Relaxed structures: Fd-3m ZrMo2(111) on P42/mnm MgSb2O6(101)

4 cells of ZrMo2(111) on 2 of MgSb2O6(101), with [1-21] along [010]; the film is strained by +0.1% and −3.5% in the plane and +1.3% along its normal. The learned potential PET-MAD placed the film on the substrate, for up to three pairs of terminations. DFT then relaxed up to 6 Å on each side of the interface, with the rest of the substrate held and the rest of the film rigid, and the same atoms of each slab alone.

The interface (20 Mg, 48 Mo, 120 O, 40 Sb and 24 Zr atoms), relaxed in r2SCAN+rVV10:
252
Lattice="9.3006 0 0 0 10.3565 0 0 0 48" pbc="T T F"
O 4.095 0.192 7.296
O 8.745 0.192 7.296
O 1.18 3.692 7.469
O 5.83 3.692 7.469
Mg 0.129 2.051 7.714
Mg 4.78 2.051 7.714
O 3.796 7.852 8.669
O 8.446 7.852 8.669
O 3.298 2.669 8.88
O 7.949 2.669 8.88
Sb 2.152 4.391 8.924
Sb 6.802 4.391 8.924
O 1.409 6.168 8.948
O 6.059 6.168 8.948
Sb 4.558 9.648 8.872
Sb 9.208 9.648 8.872
O 1.102 0.926 9.041
O 5.753 0.926 9.041
O 3.735 5.082 9.934
O 8.385 5.082 9.934
Sb 0.005 6.855 10.153
Sb 4.656 6.855 10.153
O 3.324 10.294 10.222
O 7.974 10.294 10.222
Sb 2.369 1.656 10.326
Sb 7.019 1.656 10.326
O 0.951 8.641 10.257
O 5.601 8.641 10.257
O 1.41 3.399 10.438
O 6.06 3.399 10.438
O 3.261 7.42 11.505
O 7.911 7.42 11.505
O 3.73 2.294 11.582
O 8.38 2.294 11.582
Mg 2.32 9.244 11.648
Mg 6.97 9.244 11.648
Mg 4.631 4.126 11.651
Mg 9.282 4.126 11.651
O 0.916 5.941 11.705
O 5.566 5.941 11.705
O 1.411 0.73 11.786
O 6.062 0.73 11.786
O 3.204 4.743 12.922
O 7.854 4.743 12.922
O 3.759 9.914 12.941
O 8.409 9.914 12.941
Sb 0 1.343 13.03
Sb 4.65 1.343 13.03
Sb 2.325 6.522 13.03
Sb 6.975 6.522 13.03
O 0.921 3.089 13.184
O 5.571 3.089 13.184
O 1.404 8.267 13.184
O 6.055 8.267 13.184
O 3.246 2.005 14.27
O 7.896 2.005 14.27
O 3.729 7.184 14.27
O 8.38 7.184 14.27
Sb 2.325 3.751 14.423
Sb 6.975 3.751 14.423
Sb 0 8.929 14.423
Sb 4.65 8.929 14.423
O 0.888 0.357 14.52
O 5.539 0.357 14.52
O 1.437 5.535 14.52
O 6.087 5.535 14.52
O 3.729 4.35 15.693
O 8.38 4.35 15.693
O 3.246 9.528 15.693
O 7.896 9.528 15.693
Mg 2.325 1.002 15.804
Mg 6.975 1.002 15.804
Mg 0 6.18 15.804
Mg 4.65 6.18 15.804
O 1.404 2.832 15.915
O 6.055 2.832 15.915
O 0.921 8.011 15.915
O 5.571 8.011 15.915
O 3.762 1.647 17.088
O 8.412 1.647 17.088
O 3.213 6.825 17.088
O 7.864 6.825 17.088
Sb 0 3.431 17.186
Sb 4.65 3.431 17.186
Sb 2.325 8.61 17.186
Sb 6.975 8.61 17.186
O 1.404 -0.001 17.339
O 6.055 -0.001 17.339
O 0.921 5.177 17.339
O 5.571 5.177 17.339
O 3.246 4.093 18.425
O 7.896 4.093 18.425
O 3.729 9.271 18.425
O 8.38 9.271 18.425
Sb 0 0.661 18.578
Sb 4.65 0.661 18.578
Sb 2.325 5.839 18.578
Sb 6.975 5.839 18.578
O 0.888 2.445 18.675
O 5.539 2.445 18.675
O 1.437 7.623 18.675
O 6.087 7.623 18.675
O 3.246 1.26 19.848
O 7.896 1.26 19.848
O 3.729 6.438 19.848
O 8.38 6.438 19.848
Mg 2.325 3.09 19.959
Mg 6.975 3.09 19.959
Mg 0 8.268 19.959
Mg 4.65 8.268 19.959
O 1.404 4.92 20.07
O 6.055 4.92 20.07
O 0.921 10.098 20.07
O 5.571 10.098 20.07
O 3.762 3.735 21.243
O 8.412 3.735 21.243
O 3.213 8.914 21.243
O 7.864 8.914 21.243
Sb 2.325 0.341 21.341
Sb 6.975 0.341 21.341
Sb 0 5.519 21.341
Sb 4.65 5.519 21.341
O 1.404 2.087 21.494
O 6.055 2.087 21.494
O 0.921 7.265 21.494
O 5.571 7.265 21.494
O 7.871 6.17 22.542
O 3.713 1.001 22.569
O 8.401 0.982 22.561
O 3.235 6.192 22.552
Sb 4.654 2.739 22.702
Sb 2.319 7.93 22.726
Sb 7.005 7.929 22.741
Sb 9.273 2.738 22.751
O 5.516 4.54 22.846
O 1.448 9.705 22.843
O 6.091 9.701 22.843
O 0.858 4.533 22.851
O 7.795 3.287 24.005
O 3.307 3.369 24.02
Mg 2.346 5.137 24.034
O 8.455 8.493 23.98
O 3.695 8.562 24.014
Mg 4.636 0.001 24.117
Mg 6.989 5.142 24.09
Mg 0.053 10.349 24.148
O 5.491 1.838 24.203
O 0.951 1.898 24.237
O 1.458 7.003 24.282
O 6.068 7.037 24.268
O 7.785 0.491 25.253
O 8.391 5.848 25.31
O 3.128 0.582 25.388
O 3.643 5.906 25.357
Sb 2.48 2.421 25.502
Sb 0.007 7.515 25.511
Sb 4.584 7.568 25.45
Sb 6.893 2.334 25.569
O 1.595 4.199 25.833
O 0.896 9.306 25.845
O 5.423 9.375 25.806
O 6.128 4.577 26.055
O 7.809 8.095 26.66
Mg 2.313 5.899 26.82
Mg 7.166 6.174 26.789
Sb 7.059 9.885 26.842
O 1.25 1.834 26.898
Sb 9.218 3.411 26.939
O 3.198 8.076 26.909
O 3.893 2.766 26.958
Sb 2.384 9.941 27.03
O 5.381 6.896 27.136
O 0.61 6.621 27.272
Sb 4.721 4.732 27.497
O 7.352 6.061 28.74
O 6.069 1.396 28.836
O 8.946 2.039 28.796
O 1.631 4.062 28.795
O 1.097 9.108 28.752
Zr 4.346 7.761 28.909
O 6.048 8.83 28.858
Zr 4.274 2.305 29.036
Zr 0.034 5.479 29.054
Zr 9.065 0.095 29.415
Mo 3.022 5.22 29.775
Mo 2.775 10.31 29.812
Mo 7.313 2.645 29.862
Mo 7.498 7.784 29.898
Zr 6.071 5.172 30.245
Zr 1.211 2.68 30.309
Zr 1.308 7.837 30.413
Zr 5.884 10.326 30.376
Mo 3.628 3.889 31.945
Mo 3.658 6.496 31.931
Mo 3.564 1.31 31.963
Mo 5.901 2.625 32.032
Mo 8.3 3.937 31.964
Mo 1.327 5.226 32.021
Mo 8.318 6.498 32.038
Mo 3.611 9.079 31.991
Mo 1.252 0.055 32.064
Mo 8.208 1.329 32.084
Mo 5.932 7.736 32.05
Mo 8.258 9.098 32.052
Zr 5.902 0.005 33.683
Zr 1.283 2.641 33.666
Zr 5.928 5.192 33.666
Zr 1.296 7.79 33.691
Mo 4.375 2.612 34.225
Mo 9.03 5.198 34.239
Mo 4.375 7.783 34.227
Mo 9.025 0.023 34.275
Zr 2.837 0.029 34.81
Zr 7.488 2.618 34.81
Zr 2.837 5.207 34.81
Zr 7.488 7.796 34.81
Mo 7.478 0.021 36.469
Mo 0.493 1.324 36.474
Mo 5.157 1.325 36.474
Mo 2.827 2.61 36.469
Mo 0.507 3.915 36.474
Mo 5.143 3.913 36.474
Mo 7.478 5.199 36.469
Mo 0.493 6.502 36.474
Mo 5.157 6.504 36.474
Mo 2.827 7.789 36.469
Mo 0.507 9.093 36.474
Mo 5.143 9.091 36.474
Zr 2.819 0.033 38.123
Zr 7.469 2.622 38.123
Zr 2.819 5.211 38.123
Zr 7.469 7.8 38.123
Mo 5.913 0.031 38.685
Mo 1.263 2.62 38.685
Mo 5.913 5.209 38.685
Mo 1.263 7.798 38.685
Zr 9.014 0.03 39.243
Zr 4.363 2.619 39.243
Zr 9.014 5.208 39.243
Zr 4.363 7.797 39.243
Mo 4.28 0.247 40.811
Mo 1.844 1.18 40.784
Mo 6.925 1.245 40.786
Mo 8.931 2.836 40.811
Mo 2.275 3.834 40.786
Mo 6.494 3.769 40.784
Mo 4.28 5.425 40.811
Mo 1.844 6.359 40.784
Mo 6.925 6.423 40.786
Mo 8.931 8.014 40.811
Mo 6.494 8.948 40.784
Mo 2.275 9.012 40.786

The strained slab of Fd-3m ZrMo2(111) alone (48 Mo and 24 Zr atoms), relaxed in r2SCAN+rVV10:
72
Lattice="9.3006 0 0 0 10.3565 0 0 0 25.6" pbc="T T F"
Zr 4.2 2.524 7.04
Zr 8.849 5.115 7.039
Zr 4.2 7.702 7.04
Zr 8.849 10.293 7.039
Mo 7.34 2.525 7.522
Mo 2.687 5.115 7.521
Mo 7.336 7.704 7.521
Mo 2.686 10.294 7.52
Zr 1.134 2.525 8.103
Zr 5.785 5.115 8.104
Zr 1.134 7.704 8.103
Zr 5.786 10.293 8.104
Mo 3.459 1.235 9.711
Mo 8.111 1.23 9.712
Mo 5.775 2.526 9.712
Mo 3.46 3.82 9.712
Mo 8.109 3.824 9.711
Mo 1.125 5.115 9.711
Mo 3.46 6.414 9.711
Mo 8.111 6.408 9.712
Mo 5.776 7.704 9.711
Mo 3.461 8.998 9.712
Mo 8.11 9.002 9.711
Mo 1.126 10.293 9.711
Zr 1.134 2.525 11.363
Zr 5.784 5.115 11.363
Zr 1.134 7.703 11.363
Zr 5.784 10.293 11.363
Mo 4.229 2.524 11.918
Mo 8.879 5.113 11.918
Mo 4.229 7.703 11.918
Mo 8.879 10.292 11.918
Zr 7.343 2.528 12.489
Zr 2.692 5.118 12.489
Zr 7.343 7.707 12.489
Zr 2.692 10.296 12.489
Mo 2.683 2.521 14.149
Mo 7.333 5.11 14.149
Mo 2.683 7.699 14.149
Mo 7.333 10.288 14.149
Mo 0.348 1.234 14.153
Mo 5.012 1.236 14.153
Mo 0.362 3.825 14.153
Mo 4.998 3.823 14.153
Mo 0.348 6.412 14.153
Mo 5.012 6.414 14.153
Mo 0.362 9.003 14.153
Mo 4.998 9.001 14.153
Zr 7.324 2.532 15.802
Zr 2.674 5.122 15.802
Zr 7.324 7.711 15.802
Zr 2.674 10.3 15.802
Mo 1.118 2.53 16.364
Mo 5.769 5.119 16.364
Mo 1.118 7.708 16.364
Mo 5.769 10.297 16.364
Zr 4.218 2.529 16.923
Zr 8.869 5.119 16.923
Zr 4.218 7.708 16.923
Zr 8.869 10.297 16.923
Mo 4.135 0.157 18.491
Mo 1.699 1.091 18.463
Mo 6.78 1.155 18.465
Mo 8.786 2.746 18.491
Mo 2.13 3.744 18.465
Mo 6.349 3.68 18.463
Mo 4.135 5.335 18.491
Mo 1.699 6.269 18.463
Mo 6.78 6.334 18.465
Mo 8.786 7.925 18.491
Mo 2.13 8.923 18.465
Mo 6.349 8.858 18.463

The interface (20 Mg, 48 Mo, 120 O, 40 Sb and 24 Zr atoms), relaxed in r2SCAN+rVV10:
252
Lattice="9.3006 0 0 0 10.3565 0 0 0 48" pbc="T T F"
O 4.095 0.192 6.957
O 8.745 0.192 6.957
O 1.18 3.692 7.13
O 5.83 3.692 7.13
Mg 0.129 2.051 7.376
Mg 4.78 2.051 7.376
O 3.796 7.852 8.331
O 8.446 7.852 8.331
O 3.298 2.669 8.541
O 7.949 2.669 8.541
Sb 4.558 9.648 8.533
Sb 9.208 9.648 8.533
Sb 2.152 4.391 8.585
Sb 6.802 4.391 8.585
O 1.409 6.168 8.609
O 6.059 6.168 8.609
O 1.102 0.926 8.702
O 5.753 0.926 8.702
O 3.735 5.082 9.595
O 8.385 5.082 9.595
Sb 0.005 6.855 9.815
Sb 4.656 6.855 9.815
O 0.951 8.641 9.919
O 5.601 8.641 9.919
O 3.324 10.294 9.884
O 7.974 10.294 9.884
Sb 2.369 1.656 9.988
Sb 7.019 1.656 9.988
O 1.41 3.399 10.1
O 6.06 3.399 10.1
O 3.73 2.294 11.243
O 8.38 2.294 11.243
O 3.261 7.42 11.167
O 7.911 7.42 11.167
Mg 4.631 4.126 11.312
Mg 9.282 4.126 11.312
Mg 2.32 9.244 11.31
Mg 6.97 9.244 11.31
O 1.411 0.73 11.448
O 6.062 0.73 11.448
O 0.916 5.941 11.366
O 5.566 5.941 11.366
O 3.204 4.743 12.584
O 7.854 4.743 12.584
O 3.759 9.914 12.602
O 8.409 9.914 12.602
Sb 0 1.343 12.692
Sb 4.65 1.343 12.692
Sb 2.325 6.522 12.692
Sb 6.975 6.522 12.692
O 0.921 3.089 12.845
O 5.571 3.089 12.845
O 1.404 8.267 12.845
O 6.055 8.267 12.845
O 3.246 2.005 13.931
O 7.896 2.005 13.931
O 3.729 7.184 13.931
O 8.38 7.184 13.931
Sb 2.325 3.751 14.084
Sb 6.975 3.751 14.084
Sb 0 8.929 14.084
Sb 4.65 8.929 14.084
O 0.888 0.357 14.182
O 5.539 0.357 14.182
O 1.437 5.535 14.182
O 6.087 5.535 14.182
O 3.729 4.35 15.355
O 8.38 4.35 15.355
O 3.246 9.528 15.355
O 7.896 9.528 15.355
Mg 2.325 1.002 15.466
Mg 6.975 1.002 15.466
Mg 0 6.18 15.466
Mg 4.65 6.18 15.466
O 1.404 2.832 15.577
O 6.055 2.832 15.577
O 0.921 8.011 15.577
O 5.571 8.011 15.577
O 3.762 1.647 16.75
O 8.412 1.647 16.75
O 3.213 6.825 16.75
O 7.864 6.825 16.75
Sb 0 3.431 16.847
Sb 4.65 3.431 16.847
Sb 2.325 8.61 16.847
Sb 6.975 8.61 16.847
O 1.404 -0.001 17
O 6.055 -0.001 17
O 0.921 5.177 17
O 5.571 5.177 17
O 3.246 4.093 18.086
O 7.896 4.093 18.086
O 3.729 9.271 18.086
O 8.38 9.271 18.086
Sb 0 0.661 18.239
Sb 4.65 0.661 18.239
Sb 2.325 5.839 18.239
Sb 6.975 5.839 18.239
O 0.888 2.445 18.337
O 5.539 2.445 18.337
O 1.437 7.623 18.337
O 6.087 7.623 18.337
O 3.246 1.26 19.51
O 7.896 1.26 19.51
O 3.729 6.438 19.51
O 8.38 6.438 19.51
Mg 2.325 3.09 19.621
Mg 6.975 3.09 19.621
Mg 0 8.268 19.621
Mg 4.65 8.268 19.621
O 1.404 4.92 19.732
O 6.055 4.92 19.732
O 0.921 10.098 19.732
O 5.571 10.098 19.732
O 3.762 3.735 20.905
O 8.412 3.735 20.905
O 3.213 8.914 20.905
O 7.864 8.914 20.905
Sb 2.325 0.341 21.002
Sb 6.975 0.341 21.002
Sb 0 5.519 21.002
Sb 4.65 5.519 21.002
O 1.404 2.087 21.155
O 6.055 2.087 21.155
O 0.921 7.265 21.155
O 5.571 7.265 21.155
O 3.739 0.997 22.215
O 8.361 1.002 22.259
O 3.272 6.213 22.261
O 7.903 6.167 22.266
Sb 4.643 2.746 22.368
Sb 9.284 2.751 22.39
Sb 2.309 7.938 22.405
Sb 6.994 7.92 22.383
O 0.9 4.53 22.473
O 5.534 4.536 22.493
O 1.449 9.722 22.513
O 6.093 9.69 22.501
O 8.476 8.504 23.563
O 3.269 3.36 23.654
O 7.885 3.354 23.684
Mg 2.397 5.178 23.737
Mg 9.256 0.019 23.848
O 5.546 1.821 23.844
Mg 6.971 5.176 23.798
O 3.649 8.509 23.789
Mg 4.652 10.338 23.753
O 0.89 1.83 23.885
O 1.418 6.952 23.93
O 6.075 7.037 23.915
O 3.203 0.756 24.934
O 7.686 0.624 25.107
Sb 6.874 2.416 25.139
Sb 2.301 2.459 25.117
O 1.343 4.169 25.119
Sb 0.031 7.647 25.134
O 3.788 5.809 25.194
Sb 4.686 7.589 25.211
O 6 4.191 25.314
O 8.32 5.803 25.284
O 1.048 9.335 25.353
O 5.375 9.417 25.44
O 7.852 8.408 26.121
O 8.226 2.924 26.422
O 3.48 3.144 26.522
Sb 0.024 4.491 26.481
Sb 2.541 10.139 26.517
O 1.302 1.474 26.652
O 5.838 1.684 26.695
Sb 4.683 4.789 26.684
O 5.696 6.769 26.728
Sb 6.863 10.088 26.748
O 3.534 7.975 26.843
O 0.528 6.893 26.916
Mg 7.573 6.869 27.228
Mg 1.97 7.585 27.909
Zr 0.288 0.84 28.519
Zr 4.935 2.404 28.494
O 7.676 5.43 28.566
Zr 4.92 7.97 28.602
O 0.991 9.302 28.601
O 2.49 5.658 28.727
O 6.99 8.068 28.741
Zr 0.388 5.466 29.089
Mo 7.174 4.074 30.203
Mo 2.534 9.42 30.224
Mo 4.869 0.212 30.283
Mo 7.211 1.561 30.322
Mo 2.579 1.66 30.342
Mo 2.631 4.111 30.327
Mo 4.953 5.428 30.3
Mo 7.151 6.69 30.284
Mo 7.136 9.421 30.307
Mo 0.303 8.135 30.381
Mo 0.303 2.921 30.478
Mo 2.573 6.84 30.483
Zr 4.897 2.856 31.921
Zr 0.225 0.329 31.995
Zr 4.874 8.081 31.964
Zr 0.225 5.481 32.078
Mo 7.976 8.074 32.515
Mo 3.326 0.303 32.556
Mo 7.965 2.89 32.565
Mo 3.355 5.482 32.56
Zr 6.442 0.302 33.096
Zr 1.818 2.894 33.124
Zr 6.434 5.473 33.051
Zr 1.778 8.097 33.101
Mo 1.791 0.308 34.775
Mo 4.117 1.6 34.775
Mo 8.767 1.601 34.775
Mo 6.442 2.898 34.775
Mo 4.117 4.191 34.775
Mo 8.767 4.19 34.775
Mo 1.791 5.487 34.775
Mo 4.117 6.779 34.775
Mo 8.767 6.78 34.775
Mo 6.442 8.076 34.775
Mo 4.117 9.369 34.775
Mo 8.767 9.368 34.775
Zr 6.435 0.308 36.42
Zr 1.784 2.897 36.42
Zr 6.435 5.486 36.42
Zr 1.784 8.075 36.42
Mo 0.233 0.308 36.998
Mo 4.883 2.897 36.998
Mo 0.233 5.486 36.998
Mo 4.883 8.075 36.998
Zr 3.333 0.31 37.537
Zr 7.983 2.899 37.537
Zr 3.333 5.489 37.537
Zr 7.983 8.078 37.537
Mo 8.002 0.308 39.186
Mo 1.001 1.588 39.19
Mo 5.654 1.617 39.189
Mo 3.351 2.897 39.186
Mo 1.004 4.206 39.189
Mo 5.652 4.177 39.19
Mo 8.002 5.487 39.186
Mo 1.001 6.766 39.19
Mo 5.654 6.795 39.189
Mo 3.351 8.076 39.186
Mo 1.004 9.384 39.189
Mo 5.652 9.355 39.19
Zr 3.335 0.31 40.711
Zr 7.985 2.899 40.711
Zr 3.335 5.488 40.711
Zr 7.985 8.077 40.711
Mo 6.471 0.31 41.139
Mo 1.82 2.899 41.139
Mo 6.471 5.488 41.139
Mo 1.82 8.078 41.139

The strained slab of Fd-3m ZrMo2(111) alone (48 Mo and 24 Zr atoms), relaxed in r2SCAN+rVV10:
72
Lattice="9.3006 0 0 0 10.3565 0 0 0 25.6" pbc="T T F"
Zr 0.153 0.342 6.674
Zr 4.803 2.931 6.674
Zr 0.153 5.52 6.674
Zr 4.803 8.11 6.674
Mo 4.845 0.343 8.116
Mo 7.128 1.618 8.104
Mo 2.477 1.659 8.097
Mo 0.195 2.932 8.116
Mo 2.478 4.207 8.104
Mo 7.127 4.248 8.097
Mo 4.845 5.521 8.116
Mo 2.477 6.837 8.097
Mo 7.128 6.796 8.104
Mo 0.195 8.111 8.116
Mo 2.478 9.385 8.104
Mo 7.127 9.426 8.097
Zr 0.165 0.343 9.766
Zr 4.816 2.932 9.766
Zr 0.165 5.521 9.766
Zr 4.816 8.111 9.766
Mo 3.27 0.343 10.339
Mo 7.921 2.932 10.339
Mo 3.27 5.521 10.339
Mo 7.921 8.11 10.339
Zr 6.377 0.343 10.871
Zr 1.727 2.932 10.871
Zr 6.377 5.521 10.871
Zr 1.727 8.11 10.871
Mo 1.72 0.344 12.549
Mo 4.045 1.635 12.548
Mo 8.696 1.636 12.548
Mo 6.37 2.933 12.549
Mo 4.045 4.226 12.548
Mo 8.695 4.225 12.548
Mo 1.72 5.522 12.549
Mo 4.045 6.814 12.548
Mo 8.696 6.815 12.548
Mo 6.37 8.111 12.549
Mo 4.045 9.404 12.548
Mo 8.695 9.403 12.548
Zr 6.363 0.343 14.193
Zr 1.713 2.932 14.193
Zr 6.363 5.521 14.193
Zr 1.713 8.11 14.193
Mo 0.162 0.343 14.772
Mo 4.812 2.932 14.772
Mo 0.162 5.521 14.772
Mo 4.812 8.11 14.772
Zr 3.262 0.345 15.31
Zr 7.912 2.934 15.31
Zr 3.262 5.524 15.31
Zr 7.912 8.113 15.31
Mo 7.93 0.343 16.959
Mo 0.93 1.623 16.963
Mo 5.583 1.652 16.963
Mo 3.28 2.933 16.959
Mo 0.932 4.241 16.963
Mo 5.58 4.212 16.963
Mo 7.93 5.522 16.959
Mo 0.93 6.801 16.963
Mo 5.583 6.83 16.963
Mo 3.28 8.111 16.959
Mo 0.932 9.419 16.963
Mo 5.58 9.39 16.963
Zr 3.264 0.345 18.484
Zr 7.914 2.934 18.484
Zr 3.264 5.523 18.484
Zr 7.914 8.112 18.484
Mo 6.399 0.345 18.912
Mo 1.749 2.934 18.912
Mo 6.399 5.523 18.912
Mo 1.749 8.113 18.912

The interface (20 Mg, 48 Mo, 120 O, 40 Sb and 24 Zr atoms), relaxed in r2SCAN+rVV10:
252
Lattice="9.3006 0 0 0 10.3565 0 0 0 48" pbc="T T F"
O 4.095 0.192 7.143
O 8.745 0.192 7.143
O 1.18 3.692 7.317
O 5.83 3.692 7.317
Mg 0.129 2.051 7.562
Mg 4.78 2.051 7.562
O 3.796 7.852 8.517
O 8.446 7.852 8.517
O 3.298 2.669 8.727
O 7.949 2.669 8.727
Sb 4.558 9.648 8.72
Sb 9.208 9.648 8.72
Sb 2.152 4.391 8.772
Sb 6.802 4.391 8.772
O 1.409 6.168 8.795
O 6.059 6.168 8.795
O 1.102 0.926 8.888
O 5.753 0.926 8.888
O 3.735 5.082 9.782
O 8.385 5.082 9.782
Sb 0.005 6.855 10.001
Sb 4.656 6.855 10.001
O 0.951 8.641 10.105
O 5.601 8.641 10.105
O 3.324 10.294 10.07
O 7.974 10.294 10.07
Sb 2.369 1.656 10.174
Sb 7.019 1.656 10.174
O 1.41 3.399 10.286
O 6.06 3.399 10.286
O 3.73 2.294 11.429
O 8.38 2.294 11.429
O 3.261 7.42 11.353
O 7.911 7.42 11.353
Mg 4.631 4.126 11.499
Mg 9.282 4.126 11.499
Mg 2.32 9.244 11.496
Mg 6.97 9.244 11.496
O 1.411 0.73 11.634
O 6.062 0.73 11.634
O 0.916 5.941 11.552
O 5.566 5.941 11.552
O 3.204 4.743 12.77
O 7.854 4.743 12.77
O 3.759 9.914 12.788
O 8.409 9.914 12.788
Sb 0 1.343 12.878
Sb 4.65 1.343 12.878
Sb 2.325 6.522 12.878
Sb 6.975 6.522 12.878
O 0.921 3.089 13.031
O 5.571 3.089 13.031
O 1.404 8.267 13.031
O 6.055 8.267 13.031
O 3.246 2.005 14.117
O 7.896 2.005 14.117
O 3.729 7.184 14.117
O 8.38 7.184 14.117
Sb 2.325 3.751 14.27
Sb 6.975 3.751 14.27
Sb 0 8.929 14.27
Sb 4.65 8.929 14.27
O 0.888 0.357 14.368
O 5.539 0.357 14.368
O 1.437 5.535 14.368
O 6.087 5.535 14.368
O 3.729 4.35 15.541
O 8.38 4.35 15.541
O 3.246 9.528 15.541
O 7.896 9.528 15.541
Mg 2.325 1.002 15.652
Mg 6.975 1.002 15.652
Mg 0 6.18 15.652
Mg 4.65 6.18 15.652
O 1.404 2.832 15.763
O 6.055 2.832 15.763
O 0.921 8.011 15.763
O 5.571 8.011 15.763
O 3.762 1.647 16.936
O 8.412 1.647 16.936
O 3.213 6.825 16.936
O 7.864 6.825 16.936
Sb 0 3.431 17.033
Sb 4.65 3.431 17.033
Sb 2.325 8.61 17.033
Sb 6.975 8.61 17.033
O 1.404 -0.001 17.186
O 6.055 -0.001 17.186
O 0.921 5.177 17.186
O 5.571 5.177 17.186
O 3.246 4.093 18.272
O 7.896 4.093 18.272
O 3.729 9.271 18.272
O 8.38 9.271 18.272
Sb 0 0.661 18.425
Sb 4.65 0.661 18.425
Sb 2.325 5.839 18.425
Sb 6.975 5.839 18.425
O 0.888 2.445 18.523
O 5.539 2.445 18.523
O 1.437 7.623 18.523
O 6.087 7.623 18.523
O 3.246 1.26 19.696
O 7.896 1.26 19.696
O 3.729 6.438 19.696
O 8.38 6.438 19.696
Mg 2.325 3.09 19.807
Mg 6.975 3.09 19.807
Mg 0 8.268 19.807
Mg 4.65 8.268 19.807
O 1.404 4.92 19.918
O 6.055 4.92 19.918
O 0.921 10.098 19.918
O 5.571 10.098 19.918
O 3.762 3.735 21.091
O 8.412 3.735 21.091
O 3.213 8.914 21.091
O 7.864 8.914 21.091
Sb 2.325 0.341 21.188
Sb 6.975 0.341 21.188
Sb 0 5.519 21.188
Sb 4.65 5.519 21.188
O 1.404 2.087 21.342
O 6.055 2.087 21.342
O 0.921 7.265 21.342
O 5.571 7.265 21.342
O 8.361 1.012 22.443
O 3.705 1.011 22.46
O 3.299 6.203 22.471
O 7.916 6.2 22.462
Sb 4.652 2.748 22.59
Sb 0.011 2.751 22.584
O 0.919 4.528 22.64
Sb 2.328 7.936 22.569
Sb 6.96 7.938 22.574
O 5.552 4.533 22.653
O 1.429 9.708 22.668
O 6.068 9.709 22.684
O 8.352 8.538 23.845
O 7.925 3.374 23.857
O 3.709 8.537 23.9
Mg 4.616 0.02 24.035
Mg 9.275 0.009 23.984
O 0.949 1.781 24.039
O 5.596 1.789 24.044
O 3.321 3.357 23.953
Mg 2.372 5.187 23.98
Mg 7.004 5.199 23.963
O 1.372 6.98 23.985
O 6.027 7.012 24.092
O 1.232 4.125 25.234
O 7.824 0.723 25.344
Sb 6.927 2.474 25.325
O 5.861 4.15 25.252
Sb 0.026 7.606 25.286
O 3.188 0.734 25.435
Sb 2.244 2.457 25.385
Sb 4.673 7.643 25.384
O 1 9.332 25.435
O 8.205 5.909 25.543
O 3.659 5.841 25.617
O 5.618 9.39 25.592
O 1.05 6.527 26.52
O 8.101 8.47 26.583
O 8.027 3.294 26.668
Sb 0.133 4.681 26.746
O 3.363 8.331 26.658
Sb 4.861 4.647 26.816
O 1.135 1.684 26.88
O 5.841 1.707 26.885
O 3.273 3.301 26.899
O 5.526 6.735 26.935
Sb 2.203 10.035 26.87
Sb 6.971 10.156 26.884
Mg 2.632 6.717 27.496
Mg 7.278 7.081 27.538
O 8.582 6.02 28.436
O 1.416 8.134 28.491
Mo 0.597 1.873 28.883
Mo 5.312 1.881 28.926
O 3.627 5.668 28.94
O 6.574 8.184 29.115
Mo 2.821 3.081 29.188
Mo 7.698 0.58 29.497
Mo 0.491 4.36 29.511
Mo 0.602 9.768 29.543
Mo 5.177 4.237 29.565
Mo 5.048 6.993 29.604
Mo 5.24 9.722 29.582
Mo 0.508 6.987 29.827
Mo 3.016 8.527 29.776
Mo 7.38 5.431 29.922
Zr 2.861 0.713 30.921
Zr 7.572 3.003 31.048
Zr 2.788 5.676 31.051
Zr 7.508 8.293 31.133
Mo 5.979 0.556 31.633
Mo 1.323 3.13 31.638
Mo 5.847 5.712 31.808
Mo 1.334 8.355 31.787
Zr 9.116 0.564 32.223
Zr 4.406 3.096 32.174
Zr 9.05 5.673 32.347
Zr 4.424 8.366 32.306
Mo 4.441 0.575 33.89
Mo 2.122 1.848 33.883
Mo 6.764 1.848 33.896
Mo 9.089 3.12 33.914
Mo 2.105 4.427 33.925
Mo 4.405 5.717 33.935
Mo 9.08 8.332 33.95
Mo 2.118 9.64 33.943
Mo 6.777 9.633 33.934
Mo 6.74 4.402 33.958
Mo 2.106 7.023 33.961
Mo 6.746 7.024 33.976
Zr 9.094 0.559 35.601
Zr 4.444 3.148 35.601
Zr 9.094 5.737 35.601
Zr 4.444 8.326 35.601
Mo 2.887 0.558 36.17
Mo 7.538 3.147 36.17
Mo 2.887 5.737 36.17
Mo 7.538 8.326 36.17
Zr 5.993 0.56 36.71
Zr 1.343 3.149 36.71
Zr 5.993 5.738 36.71
Zr 1.343 8.328 36.71
Mo 1.345 0.557 38.371
Mo 3.667 1.851 38.366
Mo 8.319 1.851 38.366
Mo 5.995 3.146 38.371
Mo 3.669 4.441 38.366
Mo 8.318 4.44 38.366
Mo 1.345 5.736 38.371
Mo 3.667 7.029 38.366
Mo 8.319 7.03 38.366
Mo 5.995 8.325 38.371
Mo 3.669 9.619 38.366
Mo 8.318 9.618 38.366
Zr 5.996 0.557 39.999
Zr 1.346 3.146 39.999
Zr 5.996 5.735 39.999
Zr 1.346 8.324 39.999
Mo 9.113 0.556 40.502
Mo 4.463 3.145 40.502
Mo 9.113 5.734 40.502
Mo 4.463 8.323 40.502
Zr 2.935 0.563 40.98
Zr 7.585 3.152 40.98
Zr 2.935 5.741 40.98
Zr 7.585 8.33 40.98
